Relaxed point defects in AgInSe2 (P-4m2)

Each is one defect in a periodic cell, named by the atoms that it adds and removes. Nearby atoms may have rearranged, and its site needn't be the most stable one. Unless it was free, the lattice is the bulk crystal's, which may come from another functional.

One Se vacancy (Ag12In12Se23, charge +2), relaxed in r2SCAN:
47
Lattice="-4.2128 -8.4255 -6.3135 4.2128 -8.4255 6.3135 -8.4255 4.2128 6.3135" pbc="T T T"
Se -4.142 -10.279 -1.578
Se -8.533 -6.298 -1.622
Ag -4.159 -12.483 -0.156
Ag -8.561 -4.141 -0.073
Ag -4.139 -8.841 0.602
Ag -4.193 -3.765 0.6
Se -2.075 -12.573 1.541
Se -10.658 -4.262 1.533
Se -2.105 -0.056 1.546
Se -6.443 -8.408 1.571
Se -6.478 -4.204 1.617
Se -1.901 -8.418 1.695
Se -1.958 -4.198 1.708
In -9.876 -2.112 2.65
In -2.743 -14.733 2.687
In -6.354 -10.54 3.105
In -2.135 -10.534 3.227
In 2.058 -10.535 3.154
In -10.481 -6.33 3.175
In -6.277 -6.331 3.162
In 2.064 -6.33 3.158
In -6.163 -2.099 3.175
In -2.089 -6.316 3.257
In -2.055 -2.077 3.252
Se -0.014 -10.773 4.727
Se -8.443 -10.552 4.66
Se -4.266 -10.463 4.701
Se -8.393 -6.277 4.707
Se -4.215 -6.345 4.747
Se -8.333 -2.063 4.681
Se -8.495 2.058 4.701
Se 0.029 -6.322 4.803
Se -4.146 -2.172 4.788
Ag -8.502 -8.437 6.135
Ag 0.007 -8.587 6.177
Ag -8.343 -4.172 6.234
Ag -4.311 0 6.23
Ag -8.372 -0.001 6.314
Ag -4.229 -8.434 6.428
Ag -4.19 -4.292 6.41
Se -6.459 -8.401 7.834
Se -2.051 -8.439 7.899
Se -6.334 -4.224 7.926
Se -2.021 -4.223 7.873
Se -6.322 0.002 7.938
In -2.242 -6.312 9.427
Ag -4.287 -4.219 12.481

One Se vacancy (Ag12In12Se23, charge -2), loosely relaxed in r2SCAN:
47
Lattice="-4.2128 -8.4255 -6.3135 4.2128 -8.4255 6.3135 -8.4255 4.2128 6.3135" pbc="T T T"
Ag -4.116 -8.389 -6.151
In -5.841 -6.208 -3.011
In -2.693 -6.635 -2.184
Se -4.226 -10.363 -1.706
Se -8.396 -6.289 -1.703
Ag -3.954 -8.199 -0.166
Ag -8.714 -4.247 -0.098
Ag 0.128 -12.669 0.23
Ag -4.226 -3.876 0.32
Se -2.242 -12.571 1.416
Se -6.192 -8.38 1.428
Se -6.469 -4.219 1.543
Se -2.207 0.045 1.476
Se -1.976 -8.401 1.593
Se -1.976 -4.232 1.556
Se -10.529 -4.106 1.822
In -2.171 -10.592 3.032
In -2.1 -2.008 2.991
In -6.31 -10.477 3.063
In -10.485 -6.333 3.074
In -6.301 -6.327 3.088
In -2.084 -6.315 3.15
In -6.331 -2.074 3.143
Se -0.064 -10.675 4.633
Se -4.147 -2.136 4.625
Se -8.361 -10.504 4.706
Se -4.239 -10.469 4.668
Se -8.374 -6.471 4.678
Se -4.218 -6.378 4.689
Se 0.013 -6.325 4.724
Se -8.337 -2.108 4.7
Se -8.416 2.223 4.692
Ag -8.306 -4.268 6.135
Ag -0.111 -4.068 6.129
Ag -0.09 -8.56 6.217
Ag -8.27 0.042 6.151
Ag -4.212 0.052 6.203
Ag -4.287 -4.231 6.278
Ag -4.507 -8.474 6.479
Se -2.189 -8.399 7.853
Se -2.147 -4.187 7.863
Se -6.273 -0.075 7.911
Se -6.345 -4.299 7.952
Se -6.39 -8.74 8.27
In -6.301 -6.475 9.445
In -2.068 -6.309 9.463
In -6.276 -2.176 9.494

One Se vacancy (Ag12In12Se23, charge +1, atomic moments summing to 0.6 μB), relaxed in r2SCAN:
47
Lattice="-4.2128 -8.4255 -6.3135 4.2128 -8.4255 6.3135 -8.4255 4.2128 6.3135" pbc="T T T"
Se -8.592 -6.131 -1.607
Se -4.114 -10.589 -1.489
Ag 0.052 -4.293 0.131
Ag -3.994 -12.726 0.202
Ag -8.65 -4.039 0.167
Ag -4.182 -3.671 0.447
Ag -4.172 -8.934 0.502
Se -6.442 -8.408 1.546
Se -10.849 -4.238 1.601
Se -6.401 -4.192 1.619
Se -1.812 -12.605 1.678
Se -1.959 -8.42 1.658
Se -2.038 -4.246 1.71
Se -1.875 -0.058 1.693
In -9.578 -2.081 2.347
In -3.136 -14.735 2.398
In -6.36 -10.537 3.085
In 1.97 -10.53 3.108
In -6.259 -6.34 3.145
In -2.137 -10.527 3.219
In -10.514 -6.32 3.154
In -6.135 -2.095 3.222
In -2.108 -6.357 3.258
In -1.999 -2.132 3.272
Se -8.454 -10.568 4.645
Se -8.394 -6.162 4.643
Se -8.326 -2.021 4.636
Se -4.281 -10.501 4.686
Se 0.044 -6.308 4.749
Se -8.616 1.926 4.693
Se -0.038 -10.478 4.78
Se -4.22 -6.465 4.773
Se -4.099 -2.167 4.809
Ag -8.518 -8.36 5.956
Ag -4.25 0.11 6.075
Ag -8.365 -4.079 6.248
Ag -4.192 -4.355 6.32
Ag 0.196 -8.357 6.454
Ag -4.293 -8.556 6.56
Se -6.605 -8.373 7.813
Se -2.042 -8.418 7.935
Se -2.082 -4.257 7.89
Se -6.313 -4.211 7.885
Se -6.226 0.014 7.901
In -6.352 -2.104 9.415
In -2.314 -6.312 9.523
Ag -4.302 -4.31 12.348

One Se vacancy (Ag12In12Se23, charge -1, atomic moments summing to 0.6 μB), relaxed in r2SCAN:
47
Lattice="-4.2128 -8.4255 -6.3135 4.2128 -8.4255 6.3135 -8.4255 4.2128 6.3135" pbc="T T T"
Ag -4.201 -8.474 -6.183
In -5.818 -6.304 -3.083
In -2.688 -6.351 -2.946
Se -4.204 -10.34 -1.679
Se -8.254 -6.351 -1.733
Ag -8.53 -4.284 -0.201
Ag 0.038 -12.659 0.128
Ag -4.165 -8.882 0.473
Ag -4.234 -3.71 0.494
Se -2.183 -12.643 1.517
Se -2.195 0.027 1.537
Se -6.427 -8.433 1.594
Se -1.93 -8.41 1.616
Se -10.467 -4.169 1.59
Se -6.481 -4.197 1.603
Se -1.975 -4.168 1.621
In -2.115 -10.595 3.083
In -10.497 -6.276 3.068
In -2.157 -2.003 3.129
In -6.357 -10.547 3.179
In -6.318 -6.306 3.152
In -2.093 -6.29 3.159
In 2.11 -6.332 3.177
In -6.449 -2.084 3.215
Se 0.026 -10.735 4.615
Se -8.604 -2.081 4.637
Se -8.368 2.18 4.643
Se -4.201 -10.484 4.674
Se -8.429 -6.405 4.687
Se -4.205 -6.281 4.694
Se -0.004 -6.336 4.747
Se -4.251 -2.125 4.701
Se -8.441 -10.554 4.755
Ag -8.331 -4.2 6.103
Ag -0.026 -4.081 6.149
Ag -0.043 -8.617 6.173
Ag -8.364 0.023 6.151
Ag -4.323 0.071 6.229
Ag -4.172 -8.4 6.314
Ag -4.221 -4.178 6.385
Se -6.253 -8.508 7.92
Se -2.068 -8.443 7.902
Se -6.37 -4.217 7.914
Se -2.062 -4.195 7.891
Se -6.365 -0.024 7.913
In -6.246 -6.392 9.383
In -1.989 -6.324 9.458

One In vacancy (Ag12In11Se24, charge -3), relaxed in r2SCAN:
47
Lattice="-4.2128 -8.4255 -6.3135 4.2128 -8.4255 6.3135 -8.4255 4.2128 6.3135" pbc="T T T"
In -6.201 -6.329 -3.038
Se -4.04 -6.321 -1.758
Se -4.196 -10.533 -1.615
Se -8.426 -6.293 -1.6
Ag -4.265 -8.277 -0.108
Ag -4.259 -4.35 -0.122
Ag -4.23 -12.622 0.007
Ag -8.432 -8.412 0.015
Ag -12.476 -4.256 0.121
Ag -8.532 -4.253 0.13
Se -2.102 -4.194 1.545
Se -2.129 -12.662 1.616
Se -6.3 -8.438 1.63
Se -2.119 -8.441 1.557
Se -6.274 -4.187 1.619
Se -2.103 0.019 1.606
Se -10.515 -4.042 1.761
In -10.526 -6.2 3.042
In -2.107 -6.311 3.085
In -2.087 -2.102 3.138
In -6.325 -10.53 3.226
In -2.104 -10.539 3.151
In -6.349 -6.288 3.164
In -6.448 -2.106 3.276
Se -8.613 -2.096 4.543
Se 0.015 -10.525 4.687
Se -8.45 -6.345 4.706
Se -4.192 -6.344 4.689
Se -0.015 -6.316 4.688
Se -4.195 -2.1 4.701
Se -8.459 2.152 4.704
Se -8.444 -10.523 4.768
Se -4.195 -10.535 4.756
Ag -8.411 -4.074 6.178
Ag -8.385 -0.121 6.175
Ag 0.006 -8.44 6.315
Ag -4.249 -4.22 6.307
Ag -8.296 -8.365 6.442
Ag -4.346 -8.386 6.422
Se -2.102 -8.439 7.928
Se -6.366 -4.203 7.909
Se -2.133 -4.207 7.948
Se -6.354 -0.003 7.914
Se -6.316 -8.581 8.06
In -6.311 -6.43 9.348
In -2.124 -6.349 9.5
In -6.297 -2.103 9.463

One In vacancy (Ag12In11Se24, charge -2, atomic moments summing to 0.7 μB), relaxed in r2SCAN:
47
Lattice="-4.2128 -8.4255 -6.3135 4.2128 -8.4255 6.3135 -8.4255 4.2128 6.3135" pbc="T T T"
In -6.213 -6.32 -3.062
Se -4.006 -6.328 -1.829
Se -4.214 -10.498 -1.606
Se -8.415 -6.294 -1.593
Ag -4.252 -8.238 -0.111
Ag -4.265 -4.424 -0.124
Ag -4.226 -12.606 -0.003
Ag -8.436 -8.416 0.015
Ag -12.484 -4.252 0.096
Ag -8.52 -4.25 0.118
Se -2.103 -4.208 1.54
Se -2.12 -12.652 1.602
Se -6.305 -8.425 1.627
Se -2.112 -8.436 1.559
Se -6.281 -4.184 1.617
Se -2.1 0.02 1.594
Se -10.517 -4.065 1.739
In -2.112 -6.312 3.1
In -10.541 -6.207 3.063
In -2.098 -2.102 3.124
In -6.325 -10.526 3.217
In -2.109 -10.539 3.152
In -6.343 -6.286 3.165
In -6.419 -2.096 3.261
Se -8.611 -2.107 4.525
Se -0.002 -10.564 4.72
Se -8.451 -6.313 4.733
Se -4.201 -6.34 4.702
Se -0.024 -6.316 4.706
Se -4.194 -2.104 4.706
Se -8.444 2.12 4.73
Se -8.447 -10.512 4.771
Se -4.201 -10.535 4.754
Ag -8.4 -4.057 6.186
Ag -8.377 -0.148 6.174
Ag 0.003 -8.449 6.317
Ag -4.255 -4.22 6.316
Ag -8.283 -8.35 6.426
Ag -4.339 -8.393 6.41
Se -2.112 -8.43 7.929
Se -6.369 -4.215 7.932
Se -2.134 -4.204 7.946
Se -6.356 0 7.926
Se -6.314 -8.571 8.058
In -6.326 -6.429 9.394
In -2.11 -6.337 9.498
In -6.312 -2.103 9.479

One interstitial Se atom (Ag12In12Se25, charge -2), relaxed in r2SCAN:
49
Lattice="-4.2128 -8.4255 -6.3135 4.2128 -8.4255 6.3135 -8.4255 4.2128 6.3135" pbc="T T T"
Ag -3.99 -8.847 -5.764
In -6.017 -6.334 -3.405
In -2.335 -6.292 -3.356
In -2.068 -10.749 -3.081
Se -8.242 -6.379 -1.783
Se -4.215 -10.594 -1.573
Se -4.205 -6.315 -1.466
Ag -8.37 -4.306 -0.206
Ag -8.416 -8.379 -0.061
Ag -4.064 -8.471 -0.007
Ag -4.185 -4.217 0.113
Ag 0.046 -12.086 0.722
Se 0.09 -14.707 1.026
Se -6.258 -8.402 1.468
Se -2.049 -4.275 1.648
Se -6.344 -4.216 1.617
Se -2.043 -8.445 1.653
Se -2.177 -0.326 1.746
Se -2.356 -12.36 1.771
Se -10.118 -4.479 1.805
In -6.394 -10.554 2.963
In -6.32 -6.366 3.12
In -2.062 -6.358 3.173
In -6.409 -2.142 3.218
In -2.244 -2.293 3.337
In -2.248 -10.395 3.374
In 2.12 -10.248 3.365
Se -8.518 -10.597 4.32
Se 0.097 -6.423 4.633
Se -8.6 -2.134 4.631
Se -4.199 -6.274 4.667
Se -4.44 -10.451 4.796
Se -0.058 -10.515 4.83
Se -8.356 -6.629 4.757
Se -8.329 2.276 4.817
Se -4.364 -2.232 4.87
Ag -8.604 -4.355 5.995
Ag -8.546 0.003 6.107
Ag 0.062 -4.346 6.191
Ag -4.203 -8.314 6.324
Ag 0.034 -8.412 6.432
Ag -4.309 -4.338 6.55
Se -6.425 0.04 7.713
Se -6.585 -4.26 7.782
Se -2.047 -4.322 7.814
Se -2.119 -8.454 7.977
Se -6.037 -8.065 8.188
In -6.343 -2.092 9.165
In -2.049 -6.322 9.512

One interstitial Se atom (Ag12In12Se25, charge -1, atomic moments summing to 0.7 μB), relaxed in r2SCAN:
49
Lattice="-4.2128 -8.4255 -6.3135 4.2128 -8.4255 6.3135 -8.4255 4.2128 6.3135" pbc="T T T"
Ag -4.095 -8.762 -5.828
In -6.08 -6.327 -3.287
In -2.266 -6.323 -3.221
Se -8.287 -6.378 -1.731
Se -4.203 -10.557 -1.595
Se -4.208 -6.322 -1.408
Ag -8.376 -4.277 -0.191
Ag -4.093 -8.482 0.041
Ag -4.225 -4.22 0.152
Ag 0.063 -12.2 0.637
Se 0.105 -14.723 1.192
Se -6.28 -8.413 1.496
Se -2.035 -8.429 1.637
Se -6.386 -4.213 1.628
Se -2.057 -4.247 1.619
Se -2.328 -12.416 1.711
Se -10.205 -4.458 1.742
Se -2.258 -0.233 1.681
In -6.402 -10.553 3.001
In -6.303 -6.364 3.123
In -10.495 -6.533 3.203
In -2.066 -6.331 3.154
In -6.371 -2.131 3.214
In -2.211 -10.414 3.309
In 2.108 -10.319 3.318
In -2.185 -2.24 3.273
Se -8.496 -10.586 4.427
Se 0.074 -6.405 4.637
Se -4.384 -10.473 4.748
Se -8.368 -6.583 4.741
Se -4.191 -6.261 4.665
Se -8.534 -2.137 4.683
Se -0.05 -10.563 4.794
Se -4.296 -2.205 4.817
Se -8.35 2.256 4.784
Ag -8.563 -4.358 6.059
Ag -8.519 0.026 6.138
Ag 0.036 -4.313 6.168
Ag -0.067 -8.431 6.346
Ag -4.18 -8.339 6.261
Ag -4.21 0.015 6.275
Ag -4.276 -4.298 6.499
Se -6.405 -0.012 7.748
Se -6.516 -4.266 7.802
Se -2.043 -4.291 7.825
Se -2.146 -8.444 7.971
Se -6.032 -8.155 8.125
In -6.317 -2.125 9.241
In -2.049 -6.307 9.491

One interstitial Ag atom (Ag13In12Se24, charge +1), relaxed in r2SCAN:
49
Lattice="-4.2128 -8.4255 -6.3135 4.2128 -8.4255 6.3135 -8.4255 4.2128 6.3135" pbc="T T T"
Ag -4.218 -8.352 -6.115
Ag -4.246 -8.4 -3.192
In -6.419 -6.216 -3.188
Se -4.197 -10.678 -1.648
Se -8.458 -6.37 -1.59
Se -4.218 -6.122 -1.638
Ag -8.343 -4.162 -0.257
Ag -4.205 -8.404 -0.238
Ag -0.036 -8.403 -0.026
Ag -8.362 -8.468 0.058
Ag -4.298 -4.073 0.207
Se -2.055 -12.594 1.54
Se -2.161 -8.406 1.521
Se -2.066 -4.221 1.517
Se -6.228 -8.414 1.553
Se -10.367 -4.181 1.612
Se -6.459 -4.194 1.612
Se -2.308 0.015 1.57
In -6.318 -10.499 3.135
In -2.117 -10.483 3.099
In -10.41 -6.395 3.14
In -6.282 -6.328 3.128
In -2.104 -6.321 3.092
In -2.19 -2.185 3.121
In -6.318 -2.081 3.15
In -10.431 -1.979 3.151
Se -8.41 -10.565 4.705
Se -0.019 -10.601 4.664
Se -4.202 -10.412 4.675
Se -8.363 -6.316 4.726
Se -4.18 -6.287 4.672
Se -0.004 -6.222 4.654
Se -8.389 -2.054 4.747
Se -4.226 -2.109 4.72
Se -8.437 2.24 4.728
Ag -0.172 -8.411 6.037
Ag -8.378 0.113 6.229
Ag -8.361 -8.461 6.258
Ag -4.119 -8.334 6.348
Ag -4.283 -4.221 6.302
Ag -0.034 -4.309 6.476
Se -6.273 -8.361 7.872
Se -2.037 -8.396 7.924
Se -6.37 -4.195 7.898
Se -2.18 -4.191 7.911
Se -6.305 -0.016 7.867
In -6.31 -6.279 9.464
In -2.14 -6.288 9.473
In -6.294 -2.105 9.455

One interstitial In atom (Ag12In13Se24, charge +3), loosely relaxed in r2SCAN:
49
Lattice="-4.2128 -8.4255 -6.3135 4.2128 -8.4255 6.3135 -8.4255 4.2128 6.3135" pbc="T T T"
In -4.196 -8.401 -6.149
In -2.134 -10.563 -3.05
In -6.238 -6.243 -3.045
In -2.108 -6.208 -3.047
Se -4.215 -10.347 -1.523
Se -8.317 -6.382 -1.464
Se -4.173 -6.358 -1.494
Ag -0.244 -8.402 -0.228
Ag -4.137 -12.507 -0.121
Ag -8.334 -8.526 0.047
Ag -8.386 -4.225 -0.029
Ag -4.314 -4.326 0.172
Ag -4.165 -8.36 0.28
Ag 0.033 -4.31 0.278
Ag -0.033 -12.45 0.378
Se -10.478 -4.183 1.649
Se -2.117 0.009 1.65
Se -2.236 -12.601 1.716
Se -6.333 -8.403 1.736
Se -2.015 -8.401 1.733
Se -6.416 -4.211 1.715
Se -2.147 -4.214 1.667
In 1.943 -10.536 3.239
In 1.906 -6.253 3.239
In -6.276 -2.109 3.245
In -2.096 -10.495 3.278
In -6.152 -10.444 3.296
In -6.314 -6.288 3.284
In -2.16 -6.293 3.263
In -2.09 -2.175 3.264
Se -8.455 -6.411 4.795
Se -4.227 -6.208 4.838
Se -4.184 -2.162 4.801
Se -8.409 -1.985 4.769
Se -0.029 -10.622 4.883
Se -8.431 -10.46 4.916
Se -4.147 -10.454 4.905
Se -0.072 -6.305 4.874
Se -8.393 2.123 4.863
Ag -0.029 -8.47 6.347
Ag -4.093 -8.284 6.38
Ag -4.261 -4.176 6.573
Se -6.219 -8.369 7.977
Se -2.057 -8.409 8.026
Se -6.586 -4.19 7.952
Se -1.968 -4.172 8.029
Se -6.219 0.005 7.995
Ag -4.329 -4.085 9.402
In -1.91 -6.339 9.558

One interstitial In atom (Ag12In13Se24, charge +2, atomic moments summing to 0.7 μB), relaxed in r2SCAN:
49
Lattice="-4.2128 -8.4255 -6.3135 4.2128 -8.4255 6.3135 -8.4255 4.2128 6.3135" pbc="T T T"
In -4.188 -8.39 -6.118
In -2.101 -10.557 -3.014
In -6.27 -6.249 -3.016
In -2.082 -6.229 -3.013
Se -4.214 -10.345 -1.518
Se -4.177 -6.336 -1.491
Se -8.351 -6.358 -1.442
Ag -0.207 -8.393 -0.241
Ag -4.148 -12.515 -0.133
Ag -8.407 -4.193 -0.013
Ag -8.355 -8.519 0.055
Ag -4.317 -4.296 0.174
Ag -4.145 -8.344 0.274
Ag 0.015 -4.203 0.26
Ag -0.045 -12.533 0.363
Se -2.245 -12.615 1.715
Se -6.321 -8.377 1.707
Se -1.994 -8.401 1.717
Se -10.43 -4.181 1.735
Se -6.414 -4.207 1.721
Se -2.154 -4.203 1.684
Se -2.171 0.01 1.719
In 1.961 -10.574 3.216
In 1.929 -6.242 3.214
In -2.095 -10.499 3.261
In -6.172 -10.429 3.278
In -6.318 -6.288 3.281
In -2.155 -6.299 3.254
In -2.118 -2.167 3.294
In -6.292 -2.109 3.252
Se -8.447 -10.429 4.838
Se -8.426 -6.427 4.832
Se -0.066 -6.306 4.85
Se -4.223 -6.226 4.829
Se -4.215 -2.176 4.832
Se -8.391 -1.945 4.812
Se -8.406 2.105 4.791
Se -0.028 -10.625 4.857
Se -4.147 -10.445 4.879
Ag -0.001 -8.474 6.318
Ag -4.099 -8.295 6.396
Ag -4.254 -4.205 6.567
Se -6.235 -8.428 7.965
Se -2.037 -8.44 8.003
Se -6.581 -4.201 7.957
Se -1.952 -4.181 8.027
Se -6.245 0.048 7.99
Ag -4.294 -4.117 9.396
In -1.932 -6.368 9.552

Se in place of one Ag atom (Ag11In12Se25, charge +1), relaxed in r2SCAN:
48
Lattice="-4.2128 -8.4255 -6.3135 4.2128 -8.4255 6.3135 -8.4255 4.2128 6.3135" pbc="T T T"
Se -4.246 -7.933 -5.565
In -2.128 -10.762 -3.088
In -2.119 -6.161 -3.053
In -6.36 -6.18 -3
Se -4.211 -10.533 -1.552
Se -8.523 -6.327 -1.578
Se -4.22 -6.288 -1.523
Ag -8.561 -4.162 -0.084
Ag -4.101 -12.69 -0.018
Ag -4.196 -8.411 0.039
Ag -4.334 -4.175 0.13
Se -6.348 -8.451 1.541
Se -2.036 -12.66 1.602
Se -2.071 -8.465 1.571
Se -2.113 -4.257 1.558
Se -6.504 -4.237 1.599
Se -10.521 -4.21 1.803
Se -2.168 -0.005 1.826
In -6.283 -10.594 3.053
In -6.31 -6.376 3.128
In -2.076 -6.377 3.129
In -6.333 -2.116 3.129
In -2.07 -10.544 3.151
In -2.115 -2.32 3.266
Se -8.409 -10.533 4.572
Se -8.422 2.29 4.583
Se 0.065 -10.623 4.662
Se -4.21 -10.488 4.66
Se -8.428 -6.341 4.691
Se -4.194 -6.327 4.666
Se 0.056 -6.333 4.657
Se -4.247 -2.116 4.723
Se -8.404 -2.007 4.733
Ag -8.514 0.239 6.15
Ag -8.397 -8.488 6.249
Ag 0.164 -8.484 6.167
Ag -8.47 -4.18 6.189
Ag -4.064 -8.403 6.328
Ag -4.195 -4.243 6.31
Ag -4.281 -0.007 6.341
Se -6.263 -8.474 7.81
Se -1.921 -8.477 7.841
Se -6.368 -4.273 7.787
Se -2.042 -4.26 7.811
Se -6.439 -0.052 7.833
In -6.276 -6.361 9.365
In -2.144 -6.36 9.377
In -6.308 -2.2 9.351

Ag in place of one Se atom (Ag13In12Se23, charge +1), relaxed in r2SCAN:
48
Lattice="-4.2128 -8.4255 -6.3135 4.2128 -8.4255 6.3135 -8.4255 4.2128 6.3135" pbc="T T T"
Ag -4.262 -8.409 -6.248
In -6.216 -6.32 -3.188
In -2.241 -6.318 -3.15
Se -4.221 -10.347 -1.644
Se -8.352 -6.33 -1.629
Ag -4.24 -6.293 -1.272
Ag -8.514 -4.195 -0.128
Ag 0.011 -12.684 0.094
Ag -4.164 -8.683 0.359
Ag -4.22 -3.917 0.378
Se -2.169 -12.653 1.545
Se -6.415 -8.414 1.564
Se -1.947 -8.413 1.604
Se -10.531 -4.195 1.584
Se -6.459 -4.233 1.583
Se -1.987 -4.192 1.613
Se -2.208 0.011 1.559
In -2.103 -10.571 3.115
In -6.337 -10.538 3.141
In -10.509 -6.301 3.128
In -6.381 -2.102 3.149
In -6.334 -6.332 3.168
In -2.102 -6.307 3.176
In 2.118 -6.323 3.173
In -2.164 -2.054 3.157
Se 0.039 -10.73 4.647
Se -8.415 -10.533 4.722
Se -4.201 -10.485 4.665
Se -8.434 -6.391 4.715
Se -4.22 -6.285 4.697
Se 0.003 -6.323 4.737
Se -4.27 -2.152 4.705
Se -8.506 -2.096 4.692
Se -8.352 2.169 4.678
Ag -0.062 -8.569 6.135
Ag -0.037 -4.096 6.15
Ag -8.318 -4.232 6.182
Ag -8.352 0.037 6.205
Ag -4.315 -0.008 6.25
Ag -4.127 -8.402 6.279
Ag -4.216 -4.216 6.384
Se -6.245 -8.459 7.885
Se -2.059 -8.437 7.897
Se -6.344 -4.22 7.929
Se -2.054 -4.2 7.876
Se -6.352 -0.004 7.926
In -6.234 -6.355 9.431
In -2.037 -6.31 9.43

Ag in place of one Se atom (Ag13In12Se23, charge +3), relaxed in r2SCAN:
48
Lattice="-4.2128 -8.4255 -6.3135 4.2128 -8.4255 6.3135 -8.4255 4.2128 6.3135" pbc="T T T"
Se -8.439 -6.126 -1.735
Se -4.145 -10.246 -1.59
Ag -4.11 -12.468 -0.213
Ag -0.015 -8.268 -0.004
Ag -6.406 -6.366 -0.012
Ag 0.066 -4.231 0.099
Ag -8.533 -4.012 0.103
Ag -4.366 -8.712 0.54
Ag -4.282 -3.907 0.466
Se -2.015 -12.555 1.444
Se -10.705 -4.264 1.53
Se -2.086 -0.103 1.481
Se -2.061 -8.408 1.635
Se -2.03 -4.211 1.659
Se -6.571 -8.411 1.761
Se -6.433 -4.281 1.77
In -2.65 -14.736 2.55
In -9.835 -2.125 2.605
In -6.262 -10.677 3.19
In -2.083 -10.546 3.158
In -10.465 -6.321 3.174
In -2.08 -6.322 3.222
In -2.03 -2.1 3.216
In -6.103 -2.04 3.238
In -6.263 -6.381 3.424
Se -8.403 -10.582 4.65
Se 0.024 -10.816 4.672
Se -4.164 -10.464 4.718
Se 0.066 -6.294 4.727
Se -8.305 -2.032 4.65
Se -8.434 1.971 4.665
Se -4.119 -6.336 4.847
Se -8.448 -6.197 4.803
Se -4.081 -2.174 4.825
Ag 0.116 -8.582 6.004
Ag -4.334 0.111 6.035
Ag -8.419 -8.442 6.057
Ag -4.132 -8.453 6.5
Ag -4.174 -4.261 6.493
Se -1.895 -8.487 7.848
Se -6.409 -8.414 7.782
Se -1.945 -4.255 7.844
Se -6.359 -4.238 7.906
Se -6.241 0.026 7.911
In -2.256 -6.371 9.323
In -6.311 -6.356 9.43
In -6.302 -2.115 9.42
Ag -4.288 -4.291 12.394

Ag in place of one Se atom (Ag13In12Se23, charge -1), relaxed in r2SCAN:
48
Lattice="-4.2128 -8.4255 -6.3135 4.2128 -8.4255 6.3135 -8.4255 4.2128 6.3135" pbc="T T T"
Ag -4.171 -8.367 -6.104
In -6.336 -6.307 -2.869
In -2.113 -6.332 -2.694
Se -4.148 -10.368 -1.695
Se -8.712 -6.335 -1.611
Ag -4.288 -6.288 -1.186
Ag -8.541 -4.178 -0.158
Ag -0.035 -12.71 0.187
Ag -4.166 -8.711 0.311
Ag -4.156 -3.886 0.32
Se -2.27 -12.714 1.55
Se -6.421 -8.427 1.528
Se -6.409 -4.24 1.523
Se -1.941 -8.435 1.566
Se -1.929 -4.205 1.554
Se -2.209 0.077 1.564
Se -10.434 -4.091 1.687
In -2.172 -10.621 3.04
In -2.03 -2.021 3.04
In -6.377 -10.548 3.114
In -10.429 -6.256 3.083
In -6.311 -6.328 3.118
In -2.086 -6.315 3.11
In -6.167 -2.096 3.072
Se -0.073 -10.671 4.622
Se -4.245 -10.457 4.63
Se -4.074 -2.197 4.639
Se -8.425 -10.538 4.733
Se -8.379 -6.449 4.713
Se -4.197 -6.334 4.651
Se -0.009 -6.325 4.702
Se -8.099 -2.073 4.734
Se -8.547 2.264 4.698
Ag -8.325 -4.255 6.111
Ag -0.035 -4.096 6.114
Ag -8.279 0.111 6.139
Ag 0.007 -8.536 6.162
Ag -4.324 -0.063 6.166
Ag -4.272 -8.421 6.347
Ag -4.252 -4.25 6.333
Se -2.091 -8.418 7.831
Se -2.102 -4.204 7.848
Se -6.358 -4.223 7.915
Se -6.313 -0.002 7.936
Se -6.302 -8.538 7.994
In -6.362 -6.384 9.397
In -2.266 -6.322 9.415
In -6.303 -2.115 9.478

Ag in place of one Se atom (Ag13In12Se23, charge -3), loosely relaxed in r2SCAN:
48
Lattice="-4.2128 -8.4255 -6.3135 4.2128 -8.4255 6.3135 -8.4255 4.2128 6.3135" pbc="T T T"
Ag -4.141 -8.446 -6.15
In -5.982 -6.295 -2.924
In -2.301 -6.325 -2.76
Se -8.593 -6.305 -1.693
Se -4.175 -10.288 -1.598
Ag -3.819 -7.716 -0.817
Ag -3.889 -4.951 -0.842
Ag -6.161 -6.374 -0.186
Ag -4.235 -12.513 -0.089
Ag -0.078 -4.175 0.041
Ag 0.02 -12.624 0.126
Ag -0.148 -8.355 0.052
Ag -8.322 -8.301 0.077
Ag -8.226 -4.356 0.125
Se -2.328 -8.42 1.538
Se -2.276 -4.199 1.501
Se -2.18 -12.714 1.571
Se -10.404 -4.133 1.647
Se -2.136 0.088 1.59
Se -6.176 -8.407 1.694
Se -6.056 -4.237 1.671
In -2.074 -2.061 3.05
In -2.149 -10.583 3.063
In 2.047 -10.589 3.112
In -2.168 -6.3 3.073
In -10.506 -6.247 3.134
In -6.367 -10.569 3.211
In 2.079 -6.314 3.191
In -6.244 -2.079 3.192
In -6.314 -6.304 3.271
Se -0.024 -10.792 4.719
Se -4.211 -10.652 4.728
Se -0.059 -6.31 4.699
Se -4.108 -2.027 4.741
Se -8.531 2.167 4.71
Se -8.485 -10.546 4.779
Se -4.187 -6.352 4.799
Se -8.449 -6.313 4.778
Se -8.272 -2.063 4.762
Ag 0.062 -8.555 6.186
Ag -4.189 -8.548 6.313
Ag -4.256 -4.157 6.284
Se -2.051 -8.448 7.871
Se -6.391 -4.208 7.931
Se -2.145 -4.205 7.889
Se -6.329 0.018 7.944
Se -6.268 -8.51 7.965
In -2.244 -6.34 9.426
